Relaxed structures: Im-3m Li(100) on I4/mcm Mo5Si3(100)

4 cells of Li(100) on 1 of Mo5Si3(100), with [01-1] along [001]; the film is strained by −0.4% and −1.9% in the plane and +2.3% along its normal. The learned potential PET-MAD placed the film on the substrate, for up to three pairs of terminations. DFT then relaxed up to 6 Å on each side of the interface, with the rest of the substrate held and the rest of the film rigid, and the same atoms of each slab alone.

The interface (28 Li, 30 Mo and 18 Si atoms), relaxed in r2SCAN+rVV10:
76
Lattice="4.892 0 0 0 9.6335 0 0 0 40.32" pbc="T T F"
Mo 2.446 4.135 7.352
Mo 0 5.502 7.352
Si 0.005 3.092 7.986
Si 2.452 6.548 7.982
Mo 2.449 2.23 8.999
Mo 0.004 7.41 8.998
Si 1.222 0.003 9.456
Si 3.667 0.002 9.46
Mo 1.224 4.82 9.704
Mo 3.67 4.819 9.705
Mo 4.891 2.15 10.376
Mo 2.447 7.492 10.374
Si 2.447 3.187 11.324
Si 0.002 6.451 11.325
Mo 2.444 0.682 11.769
Mo 0.003 8.952 11.766
Mo 0 4.063 12.332
Mo 2.448 5.572 12.332
Si 0 1.611 12.86
Si 2.446 8.022 12.86
Mo 2.446 2.66 13.732
Mo 0 6.974 13.732
Mo 1.223 0 14.471
Mo 3.669 0 14.471
Si 1.223 4.817 14.471
Si 3.669 4.817 14.471
Mo 0 2.66 15.211
Mo 2.446 6.974 15.211
Si 2.446 1.601 16.08
Si 0 8.032 16.08
Mo 2.444 4.054 16.617
Mo 4.889 5.579 16.617
Mo 0 0.74 17.131
Mo 2.446 8.894 17.131
Si 4.885 3.204 17.664
Si 2.438 6.43 17.664
Mo 2.444 2.161 18.551
Mo 4.89 7.473 18.552
Si 1.225 0 19.335
Si 3.671 0 19.334
Mo 1.209 4.816 19.255
Mo 3.655 4.818 19.255
Mo 0.001 2.182 20.013
Mo 2.447 7.451 20.013
Si 2.435 3.193 20.91
Si 4.881 6.44 20.909
Li 2.459 0.776 21.41
Li 0.013 8.858 21.41
Mo 4.859 4.051 21.714
Mo 2.414 5.583 21.714
Li 4.873 1.442 23.111
Li 2.425 8.193 23.11
Li 2.201 3.004 23.358
Li 4.646 6.635 23.356
Li 4.236 4.056 24.536
Li 1.79 5.588 24.538
Li 3.518 1.04 25.687
Li 1.072 8.612 25.683
Li 1.345 3.29 26.122
Li 3.792 6.361 26.12
Li 1.205 1.213 27.834
Li 3.651 3.622 27.834
Li 1.205 6.03 27.834
Li 3.651 8.439 27.834
Li 3.648 1.216 29.557
Li 1.202 3.624 29.557
Li 3.648 6.033 29.557
Li 1.202 8.441 29.557
Li 1.201 1.221 31.283
Li 3.647 3.629 31.283
Li 1.201 6.037 31.283
Li 3.647 8.446 31.283
Li 3.643 1.223 33.172
Li 1.197 3.631 33.172
Li 3.643 6.04 33.172
Li 1.197 8.448 33.172

The slab of I4/mcm Mo5Si3(100) alone (30 Mo and 18 Si atoms), relaxed in r2SCAN+rVV10:
48
Lattice="4.892 0 0 0 9.6335 0 0 0 28" pbc="T T F"
Mo 2.446 4.135 6.876
Mo 0 5.502 6.876
Si 0.005 3.092 7.509
Si 2.452 6.548 7.506
Mo 2.449 2.23 8.523
Mo 0.004 7.41 8.522
Si 1.222 0.003 8.979
Si 3.667 0.002 8.984
Mo 1.224 4.82 9.228
Mo 3.67 4.819 9.228
Mo 4.891 2.15 9.9
Mo 2.447 7.492 9.898
Si 2.447 3.187 10.848
Si 0.002 6.451 10.849
Mo 2.444 0.682 11.293
Mo 0.003 8.952 11.29
Mo 0 4.063 11.855
Mo 2.448 5.572 11.855
Si 0 1.611 12.384
Si 2.446 8.022 12.384
Mo 2.446 2.66 13.255
Mo 0 6.974 13.255
Mo 1.223 0 13.995
Mo 3.669 0 13.995
Si 1.223 4.817 13.995
Si 3.669 4.817 13.995
Mo 0 2.66 14.735
Mo 2.446 6.974 14.735
Si 2.446 1.601 15.607
Si 0 8.032 15.607
Mo 2.446 4.049 16.144
Mo 0 5.585 16.143
Mo 0 0.706 16.697
Mo 2.446 8.927 16.697
Si 0 3.208 17.155
Si 2.446 6.425 17.155
Mo 2.446 2.152 18.091
Mo 0 7.48 18.091
Mo 1.223 4.817 18.786
Mo 3.669 4.817 18.786
Si 1.223 -0.001 19.024
Si 3.669 -0.001 19.024
Mo 0 2.225 19.446
Mo 2.446 7.407 19.448
Si 2.446 3.065 20.539
Si 0 6.569 20.54
Mo 0 4.064 21.087
Mo 2.446 5.569 21.088

The strained slab of Im-3m Li(100) alone (28 Li atoms), relaxed in r2SCAN+rVV10:
28
Lattice="4.892 0 0 0 9.6335 0 0 0 24" pbc="T T F"
Li 3.563 1.225 6.517
Li 1.117 3.634 6.517
Li 3.563 6.042 6.517
Li 1.117 8.45 6.517
Li 1.118 1.224 8.392
Li 3.564 3.632 8.392
Li 1.118 6.041 8.392
Li 3.564 8.449 8.392
Li 3.565 1.222 10.186
Li 1.119 3.631 10.186
Li 3.565 6.039 10.186
Li 1.119 8.447 10.186
Li 1.12 1.221 12
Li 3.566 3.629 12
Li 1.12 6.037 12
Li 3.566 8.446 12
Li 3.564 1.223 13.723
Li 1.118 3.632 13.723
Li 3.564 6.04 13.723
Li 1.118 8.448 13.723
Li 1.116 1.228 15.45
Li 3.562 3.636 15.45
Li 1.116 6.045 15.45
Li 3.562 8.453 15.45
Li 3.559 1.23 17.339
Li 1.113 3.638 17.339
Li 3.559 6.047 17.339
Li 1.113 8.455 17.339

The interface (28 Li, 30 Mo and 18 Si atoms), relaxed in r2SCAN+rVV10:
76
Lattice="4.892 0 0 0 9.6335 0 0 0 38.4" pbc="T T F"
Si 2.435 1.567 6.808
Si 0.001 8.067 6.804
Mo 2.451 4.005 7.511
Mo 0.002 5.633 7.51
Mo 4.887 0.711 7.907
Mo 2.446 8.925 7.91
Si 0.007 3.202 8.282
Si 2.447 6.435 8.286
Mo 2.449 2.172 9.278
Mo 0.001 7.466 9.276
Si 1.222 0.003 10.012
Si 3.668 0.001 10.013
Mo 1.223 4.818 9.986
Mo 3.67 4.818 9.985
Mo 0.001 2.188 10.718
Mo 2.447 7.449 10.719
Si 2.446 3.203 11.616
Si 0 6.433 11.616
Mo 2.446 0.74 12.14
Mo 0 8.894 12.14
Mo 0 4.077 12.643
Mo 2.446 5.556 12.643
Si 0 1.611 13.189
Si 2.446 8.022 13.189
Mo 2.446 2.66 14.06
Mo 0 6.974 14.06
Mo 1.223 0 14.8
Mo 3.669 0 14.8
Si 1.223 4.817 14.8
Si 3.669 4.817 14.8
Mo 0.001 2.646 15.521
Mo 2.447 6.988 15.52
Si 2.448 1.603 16.415
Si 0.003 8.031 16.415
Mo 2.443 4.059 16.948
Mo 4.889 5.575 16.948
Mo 0.002 0.73 17.476
Mo 2.448 8.905 17.476
Si 4.888 3.217 17.925
Si 2.442 6.418 17.925
Mo 2.462 2.162 18.89
Mo 0.016 7.473 18.891
Mo 1.194 4.819 19.549
Mo 3.64 4.817 19.549
Si 1.247 0.022 19.692
Si 3.693 9.612 19.692
Mo 4.878 2.209 20.16
Mo 2.432 7.426 20.16
Li 2.32 3.113 21.545
Li 4.766 6.526 21.546
Li 2.584 0.719 21.734
Li 0.139 8.923 21.736
Li 4.585 4.012 22.343
Li 2.139 5.626 22.345
Li 0.373 1.506 23.16
Li 2.818 8.136 23.157
Li 3.118 1.242 24.685
Li 1.308 3.788 24.719
Li 3.754 5.855 24.718
Li 0.672 8.398 24.686
Li 1.029 1.208 26.613
Li 3.475 3.617 26.613
Li 1.029 6.025 26.613
Li 3.475 8.434 26.613
Li 3.472 1.211 28.336
Li 1.026 3.619 28.336
Li 3.472 6.028 28.336
Li 1.026 8.436 28.336
Li 1.025 1.216 30.063
Li 3.471 3.624 30.063
Li 1.025 6.032 30.063
Li 3.471 8.441 30.063
Li 3.467 1.218 31.952
Li 1.022 3.626 31.952
Li 3.467 6.035 31.952
Li 1.022 8.443 31.952

The slab of I4/mcm Mo5Si3(100) alone (30 Mo and 18 Si atoms), relaxed in r2SCAN+rVV10:
48
Lattice="4.892 0 0 0 9.6335 0 0 0 26.88" pbc="T T F"
Si 2.435 1.567 6.803
Si 0.001 8.067 6.799
Mo 2.451 4.005 7.506
Mo 0.002 5.633 7.506
Mo 4.887 0.711 7.903
Mo 2.446 8.925 7.906
Si 0.007 3.202 8.278
Si 2.447 6.435 8.281
Mo 2.449 2.172 9.274
Mo 0.001 7.466 9.272
Si 1.222 0.003 10.008
Si 3.668 0.001 10.009
Mo 1.223 4.818 9.982
Mo 3.67 4.818 9.981
Mo 0.001 2.188 10.714
Mo 2.447 7.449 10.715
Si 2.446 3.203 11.612
Si 0 6.433 11.612
Mo 2.446 0.74 12.136
Mo 0 8.894 12.136
Mo 0 4.077 12.639
Mo 2.446 5.556 12.639
Si 0 1.611 13.184
Si 2.446 8.022 13.184
Mo 2.446 2.66 14.056
Mo 0 6.974 14.056
Mo 1.223 0 14.796
Mo 3.669 0 14.796
Si 1.223 4.817 14.796
Si 3.669 4.817 14.796
Mo 0 2.633 15.509
Mo 2.446 7 15.509
Si 2.446 1.591 16.411
Si 0 8.043 16.41
Mo 2.446 4.02 16.92
Mo 0 5.614 16.92
Mo 0 0.693 17.563
Mo 2.447 8.94 17.563
Si 4.891 3.239 17.874
Si 2.445 6.394 17.875
Mo 2.446 2.191 18.891
Mo 4.891 7.441 18.89
Mo 1.223 4.816 19.481
Mo 3.669 4.816 19.48
Si 3.669 0 19.873
Si 1.224 9.632 19.873
Mo 0.002 2.197 20.035
Mo 2.448 7.436 20.035

The interface (28 Li, 30 Mo and 18 Si atoms), relaxed in r2SCAN+rVV10:
76
Lattice="4.892 0 0 0 9.6335 0 0 0 38.4" pbc="T T F"
Mo 2.463 2.57 6.892
Mo 0.019 7.062 6.893
Si 1.227 4.809 7.164
Si 3.674 4.82 7.166
Mo 1.225 0.005 7.519
Mo 3.669 9.629 7.516
Mo 0.005 2.651 8.051
Mo 2.446 6.98 8.051
Si 2.449 1.615 9.084
Si 4.89 8.021 9.083
Mo 2.451 4.139 9.448
Mo 0.004 5.494 9.447
Mo 0.002 0.751 10.049
Mo 2.445 8.885 10.05
Si 0.003 3.202 10.538
Si 2.447 6.433 10.537
Mo 2.447 2.168 11.469
Mo 0 7.466 11.47
Si 1.223 0 12.176
Si 3.669 0 12.176
Mo 1.223 4.817 12.176
Mo 3.669 4.817 12.176
Mo 0 2.157 12.916
Mo 2.446 7.477 12.916
Si 2.446 3.205 13.787
Si 0 6.428 13.787
Mo 2.446 0.74 14.333
Mo 0 8.894 14.333
Mo 0 4.077 14.836
Mo 2.446 5.556 14.836
Si 4.889 1.623 15.383
Si 2.442 8.012 15.383
Mo 2.448 2.667 16.253
Mo 0.002 6.968 16.253
Mo 1.205 0.006 16.973
Si 1.236 4.808 16.976
Si 3.681 4.826 16.977
Mo 3.652 9.629 16.973
Mo 4.886 2.672 17.767
Mo 2.44 6.964 17.766
Si 2.436 1.648 18.624
Si 4.877 7.988 18.627
Mo 2.473 4.121 19.089
Mo 0.029 5.515 19.083
Mo 4.853 0.726 19.484
Mo 2.4 8.912 19.483
Si 0.301 3.2 20.313
Si 2.765 6.441 20.312
Li 2.277 1.656 21.11
Li 4.712 8.002 21.116
Li 3.416 4.264 21.666
Li 0.965 5.406 21.659
Li 4.512 1.079 22.354
Li 2.064 8.574 22.353
Li 1.128 3.312 23.094
Li 3.573 6.345 23.116
Li 1.863 1.01 24.557
Li 3.763 3.608 24.584
Li 1.312 6.031 24.586
Li 4.312 8.649 24.558
Li 4.057 1.211 26.459
Li 1.611 3.619 26.459
Li 4.057 6.027 26.459
Li 1.611 8.436 26.459
Li 1.608 1.213 28.181
Li 4.054 3.622 28.181
Li 1.608 6.03 28.181
Li 4.054 8.438 28.181
Li 4.053 1.218 29.908
Li 1.607 3.626 29.908
Li 4.053 6.035 29.908
Li 1.607 8.443 29.908
Li 1.603 1.22 31.797
Li 4.049 3.628 31.797
Li 1.603 6.037 31.797
Li 4.049 8.445 31.797

The slab of I4/mcm Mo5Si3(100) alone (30 Mo and 18 Si atoms), relaxed in r2SCAN+rVV10:
48
Lattice="4.892 0 0 0 9.6335 0 0 0 26.88" pbc="T T F"
Mo 2.463 2.57 6.805
Mo 0.019 7.062 6.807
Si 1.227 4.809 7.077
Si 3.674 4.82 7.079
Mo 1.225 0.005 7.432
Mo 3.669 9.629 7.43
Mo 0.005 2.651 7.964
Mo 2.446 6.98 7.964
Si 2.449 1.615 8.998
Si 4.89 8.021 8.997
Mo 2.451 4.139 9.361
Mo 0.004 5.494 9.36
Mo 0.002 0.751 9.962
Mo 2.445 8.885 9.963
Si 0.003 3.202 10.452
Si 2.447 6.433 10.45
Mo 2.447 2.168 11.383
Mo 0 7.466 11.383
Si 1.223 0 12.089
Si 3.669 0 12.089
Mo 1.223 4.817 12.089
Mo 3.669 4.817 12.089
Mo 0 2.157 12.829
Mo 2.446 7.477 12.829
Si 2.446 3.205 13.7
Si 0 6.428 13.7
Mo 2.446 0.74 14.246
Mo 0 8.894 14.246
Mo 0 4.077 14.749
Mo 2.446 5.556 14.749
Si 0 1.615 15.286
Si 2.446 8.018 15.286
Mo 2.446 2.653 16.177
Mo 0 6.981 16.178
Mo 1.223 0 16.888
Mo 3.669 0 16.888
Si 1.223 4.817 16.895
Si 3.669 4.817 16.895
Mo 0 2.651 17.63
Mo 2.446 6.983 17.63
Si 2.446 1.572 18.593
Si 0 8.062 18.593
Mo 2.446 4.056 18.987
Mo 0 5.578 18.987
Mo 0 0.885 19.403
Mo 2.446 8.749 19.403
Si 0 3.311 20.101
Si 2.446 6.322 20.102
